Relaxed structures: I41/amd Sn(101) on Fm-3m Au(100)

4 cells of Sn(101) on 9 of Au(100), with [1-1-1] along [011]; the film is strained by +0.9% and −2.9% in the plane and +1.5% along its normal. The learned potential PET-MAD placed the film on the substrate, for up to three pairs of terminations. DFT then relaxed up to 6 Å on each side of the interface, with the rest of the substrate held and the rest of the film rigid, and the same atoms of each slab alone.

The interface (Au54Sn40), relaxed in r2SCAN+rVV10:
94
Lattice="-8.722 0 0 -2.9074 -8.722 0 0 0 38.4" pbc="T T F"
Au -10.173 -7.274 6.93
Au -7.266 -7.274 6.93
Au -4.358 -7.274 6.93
Au -10.173 -4.367 6.93
Au -7.266 -4.367 6.93
Au -4.358 -4.367 6.93
Au -7.266 -1.46 6.93
Au -4.358 -1.46 6.93
Au -1.451 -1.46 6.93
Au -8.721 -5.822 8.967
Au -5.814 -5.822 8.967
Au -2.906 -5.822 8.967
Au -8.721 -2.915 8.967
Au -5.814 -2.915 8.967
Au -2.906 -2.915 8.967
Au -8.721 -0.007 8.967
Au -5.814 -0.007 8.967
Au -2.906 -0.007 8.967
Au -10.169 -7.265 11.035
Au -7.262 -7.265 11.035
Au -4.354 -7.265 11.035
Au -10.169 -4.358 11.035
Au -7.262 -4.358 11.035
Au -4.354 -4.358 11.035
Au -7.262 -1.451 11.035
Au -4.354 -1.451 11.035
Au -1.447 -1.451 11.035
Au -8.713 -8.709 13.079
Au -5.803 -8.704 13.094
Au -2.926 -8.7 13.093
Au -8.73 -5.828 13.074
Au -5.797 -5.843 13.093
Au -2.921 -5.82 13.094
Au -8.743 -2.898 13.071
Au -5.806 -2.91 13.071
Au -2.909 -2.902 13.076
Au -7.294 -4.405 15.057
Au -1.516 -4.35 15.127
Au -4.324 -1.47 15.125
Au -7.286 -1.438 15.06
Au -7.23 -7.285 15.175
Au -10.188 -7.242 15.152
Au -4.375 -4.393 15.163
Au -1.495 -1.404 15.179
Au -4.346 -7.272 15.276
Au -5.953 -2.97 17.056
Au -8.761 -2.926 17.098
Au -5.761 -0.065 17.12
Au -8.763 -5.731 17.184
Au -5.867 -5.801 17.321
Au -2.931 -5.676 17.329
Au -2.905 -2.861 17.288
Au -8.593 -0.101 17.252
Au -5.801 -8.719 17.454
Sn -3.899 -7.421 19.275
Sn -7.744 -7.271 19.253
Sn -4.71 -3.029 19.425
Sn -6.931 -0.998 19.521
Sn -10.23 -5.633 19.849
Sn -9.088 -2.977 19.775
Sn -2.583 -1.162 20.061
Sn -5.729 -5.508 20.515
Sn -11.248 -8.466 22.111
Sn -3.186 -4.176 22.248
Sn -6.989 -8.532 22.275
Sn -7.681 -4.122 22.256
Sn -4.723 -6.719 23.106
Sn -9.114 -6.632 23.058
Sn -5.414 -2.339 23.1
Sn -1.052 -2.18 23.109
Sn -6.555 -5.156 24.983
Sn -2.194 -5.156 24.983
Sn -7.282 -0.795 24.983
Sn -2.921 -0.795 24.983
Sn -8.008 -7.645 25.867
Sn -3.647 -7.645 25.867
Sn -8.735 -3.284 25.867
Sn -4.374 -3.284 25.867
Sn -9.772 -6.165 27.788
Sn -5.411 -6.165 27.788
Sn -6.138 -1.804 27.788
Sn -1.777 -1.804 27.788
Sn -11.22 -8.653 28.756
Sn -6.859 -8.653 28.756
Sn -7.585 -4.292 28.756
Sn -3.224 -4.292 28.756
Sn -8.752 -7.053 30.584
Sn -4.391 -7.053 30.584
Sn -9.479 -2.692 30.584
Sn -5.118 -2.692 30.584
Sn -6.533 -5.21 31.488
Sn -2.172 -5.21 31.488
Sn -7.26 -0.849 31.488
Sn -2.899 -0.849 31.488

The strained slab of I41/amd Sn(101) alone (Sn40), relaxed in r2SCAN+rVV10:
40
Lattice="-8.722 0 0 -2.9074 -8.722 0 0 0 25.6" pbc="T T F"
Sn -7.988 -7.555 6.799
Sn -3.621 -7.559 6.797
Sn -8.712 -3.196 6.788
Sn -4.35 -3.196 6.804
Sn -10.119 -5.703 7.69
Sn -5.754 -5.71 7.688
Sn -6.486 -1.346 7.686
Sn -2.118 -1.348 7.691
Sn -11.29 -8.505 9.528
Sn -6.93 -8.507 9.526
Sn -7.659 -4.143 9.521
Sn -3.295 -4.145 9.533
Sn -9.115 -6.624 10.468
Sn -4.756 -6.626 10.47
Sn -5.484 -2.265 10.466
Sn -1.119 -2.264 10.472
Sn -6.55 -5.145 12.37
Sn -2.189 -5.145 12.37
Sn -7.276 -0.784 12.37
Sn -2.915 -0.784 12.37
Sn -8.003 -7.634 13.255
Sn -3.642 -7.634 13.255
Sn -8.73 -3.273 13.255
Sn -4.369 -3.273 13.255
Sn -9.767 -6.153 15.175
Sn -5.406 -6.153 15.175
Sn -6.133 -1.792 15.175
Sn -1.772 -1.792 15.175
Sn -11.215 -8.642 16.144
Sn -6.854 -8.642 16.144
Sn -7.58 -4.281 16.144
Sn -3.219 -4.281 16.144
Sn -8.747 -7.042 17.971
Sn -4.386 -7.042 17.971
Sn -9.474 -2.681 17.971
Sn -5.113 -2.681 17.971
Sn -6.528 -5.198 18.875
Sn -2.167 -5.198 18.875
Sn -7.255 -0.837 18.875
Sn -2.894 -0.837 18.875
